Relaxed surfaces of W2Nb2AlC3 (P63/mmc)

Miller indices refer to the conventional cell with roughly a = 3.1 Å, c = 23.7 Å. A slab's termination, or an adsorbate's site, needn't be the most stable one. Unless it was free, the lattice is the bulk crystal's, which may come from another functional.

A (10-10) slab (8 Al, 24 C, 16 Nb and 16 W atoms), relaxed in r2SCAN:
64
Lattice="3.1183 0 0 0 23.6652 0 0 0 30.0828" pbc="T T F"
Al 0 17.749 7.717
W 1.559 15.74 8.732
W 1.559 19.758 8.732
C 0 14.454 9.154
C 0 21.044 9.154
Nb 1.559 13.216 10.206
Nb 1.559 22.282 10.206
Al 1.559 17.749 10.392
C 0 11.837 10.979
C 0 23.661 10.979
W 0 15.572 11.124
W 0 19.926 11.124
C 1.559 14.424 11.94
C 1.559 21.074 11.94
Nb 1.559 1.264 11.978
Nb 1.559 10.568 11.978
C 0 2.698 12.679
C 0 9.135 12.679
Nb 0 13.159 12.853
Al 0 17.749 12.899
Nb 0 22.339 12.853
C 1.559 0.024 13.668
W 1.559 3.67 13.687
W 1.559 8.162 13.687
C 1.559 11.808 13.668
W 1.559 15.582 13.689
W 1.559 19.916 13.689
Al 0 5.916 14.402
Nb 0 1.317 14.592
Nb 0 10.515 14.592
C 0 14.524 14.658
C 0 20.974 14.658
C 1.559 2.691 15.424
C 1.559 9.141 15.424
Nb 1.559 13.15 15.491
Nb 1.559 22.348 15.491
Al 1.559 17.749 15.681
W 0 3.749 16.394
W 0 8.083 16.394
C 0 11.857 16.415
W 0 15.503 16.396
W 0 19.995 16.396
C 0 23.641 16.415
Nb 1.559 1.326 17.23
Al 1.559 5.916 17.184
Nb 1.559 10.507 17.23
C 1.559 14.53 17.404
C 1.559 20.967 17.404
C 0 2.591 18.143
C 0 9.241 18.143
Nb 0 13.097 18.105
Nb 0 22.401 18.105
W 1.559 3.74 18.959
W 1.559 8.093 18.959
C 1.559 0.004 19.103
C 1.559 11.829 19.103
Al 0 5.916 19.691
Nb 0 1.384 19.877
Nb 0 10.449 19.877
C 1.559 2.622 20.929
C 1.559 9.211 20.929
W 0 3.907 21.35
W 0 7.925 21.35
Al 1.559 5.916 22.366

A (10-12) slab (8 Al, 24 C, 16 Nb and 16 W atoms), relaxed in r2SCAN:
64
Lattice="3.1183 0 0 0 24.2737 0 0 0 29.5969" pbc="T T F"
W 0 19.082 7.823
C 1.559 20.178 8.48
Al 0 16.619 8.656
W 1.559 14.522 9.48
C 0 13.169 9.567
Nb 0 21.169 9.801
W 1.559 18.671 10.157
Nb 1.559 11.726 10.319
C 0 10.214 10.794
C 1.559 22.358 10.799
C 0 19.587 11.232
Nb 1.559 8.785 11.542
Al 1.559 16.263 11.463
W 0 13.9 11.706
C 0 7.231 11.993
Nb 0 23.382 12.029
C 1.559 12.569 12.227
Nb 1.559 20.674 12.371
W 1.559 6.074 12.777
W 0 18.153 12.779
Nb 0 11.155 12.888
C 1.559 0.377 12.991
Al 0 3.793 13.158
C 1.559 9.675 13.437
C 0 21.855 13.442
C 1.559 19.012 13.907
W 0 1.181 14.108
Nb 0 8.249 14.122
Al 0 15.663 14.055
W 1.559 13.326 14.176
Nb 1.559 22.947 14.631
C 1.559 6.752 14.661
C 0 12.113 14.936
Nb 0 20.193 14.966
W 0 5.54 15.42
Al 1.559 3.203 15.541
Nb 1.559 10.617 15.475
W 1.559 17.685 15.489
C 0 24.127 15.69
C 0 9.19 16.16
C 1.559 21.284 16.155
Al 1.559 15.073 16.439
C 0 18.489 16.606
Nb 1.559 7.711 16.709
W 1.559 0.713 16.818
W 0 12.792 16.82
Nb 0 22.466 17.226
C 0 6.297 17.37
C 1.559 11.635 17.604
Nb 1.559 19.758 17.568
W 1.559 4.966 17.891
Al 0 2.602 18.134
Nb 0 10.081 18.055
C 1.559 23.552 18.365
C 1.559 8.652 18.803
C 0 20.781 18.797
Nb 0 7.14 19.277
W 0 0.195 19.44
Nb 1.559 21.971 19.796
C 1.559 5.697 20.03
W 0 4.344 20.117
Al 1.559 2.247 20.941
C 0 22.962 21.116
W 1.559 24.057 21.774

A (10-11) slab (8 Al, 24 C, 16 Nb and 16 W atoms), relaxed in r2SCAN with the first 40 atoms held:
64
Lattice="3.1183 0 0 1.5591 23.8188 0 0 0 30.1817" pbc="T T F"
Al 1.559 17.124 11.612
C 3.118 11.144 11.836
Nb 1.559 21.66 12.13
W 3.118 14.834 12.257
C 3.118 1.829 12.585
Nb 1.559 9.7 12.577
W 3.118 19.21 12.756
C 1.559 13.687 13.032
C 3.118 22.9 13.177
C 3.118 8.295 13.323
W 1.559 2.772 13.598
Nb 3.118 12.282 13.778
C 1.559 20.153 13.77
W 1.559 7.148 14.098
Nb 3.118 0.321 14.225
Al 3.118 16.818 14.295
C 1.559 10.838 14.519
Al 3.118 4.858 14.742
Nb 3.118 21.354 14.813
W 1.559 14.528 14.94
C 1.559 1.522 15.268
Nb 3.118 9.394 15.26
W 1.559 18.904 15.439
C 3.118 13.381 15.715
C 1.559 22.594 15.86
C 1.559 7.989 16.006
W 3.118 2.466 16.281
Nb 1.559 11.976 16.461
C 3.118 19.847 16.453
W 3.118 6.841 16.781
Nb 1.559 0.015 16.908
Al 1.559 16.512 16.978
C 3.118 10.532 17.202
Al 1.559 4.551 17.426
Nb 1.559 21.048 17.496
W 3.118 14.222 17.623
Nb 1.559 9.088 17.943
C 3.118 1.216 17.951
C 1.559 13.075 18.398
C 3.118 22.288 18.543
W 3.118 19.632 7.807
C 1.559 20.811 8.327
Al 3.118 17.216 8.873
Nb 3.118 21.949 9.552
W 1.559 15.175 9.908
W 1.559 19.452 10.114
C 3.118 13.87 10.21
C 1.559 23.23 10.456
C 3.118 20.487 11.088
Nb 1.559 12.578 11.187
Nb 1.559 0.515 11.629
C 3.118 7.743 18.702
W 1.559 2.214 18.912
Nb 3.118 11.575 19.039
W 1.559 6.518 19.387
Nb 1.559 23.574 19.5
Al 3.118 4.28 19.916
C 1.559 10.238 19.918
Nb 3.118 8.783 20.548
C 1.559 0.848 20.715
W 3.118 2.068 21.298
C 1.559 7.432 21.469
W 3.118 6.119 21.755
Al 1.559 3.98 22.519

A (0001) slab (2 Al, 6 C, 4 Nb and 4 W atoms), relaxed in r2SCAN with the first 9 atoms held:
16
Lattice="3.1183 0 0 -1.5591 2.7005 0 0 0 36.2431" pbc="T T F"
Nb 0 1.8 11.956
C 0 0 13.306
Nb 1.559 0.9 14.657
C 0 1.8 15.969
W 0 0 17.021
Al 1.559 0.9 19.223
W 0 0 21.425
C 0 1.8 22.477
Nb 1.559 0.9 23.788
Al 0 1.8 7.364
W 0 0 9.578
C 1.559 0.9 10.645
C 0 0 25.143
Nb 0 1.8 26.488
C 1.559 0.9 27.819
W 0 0 28.847
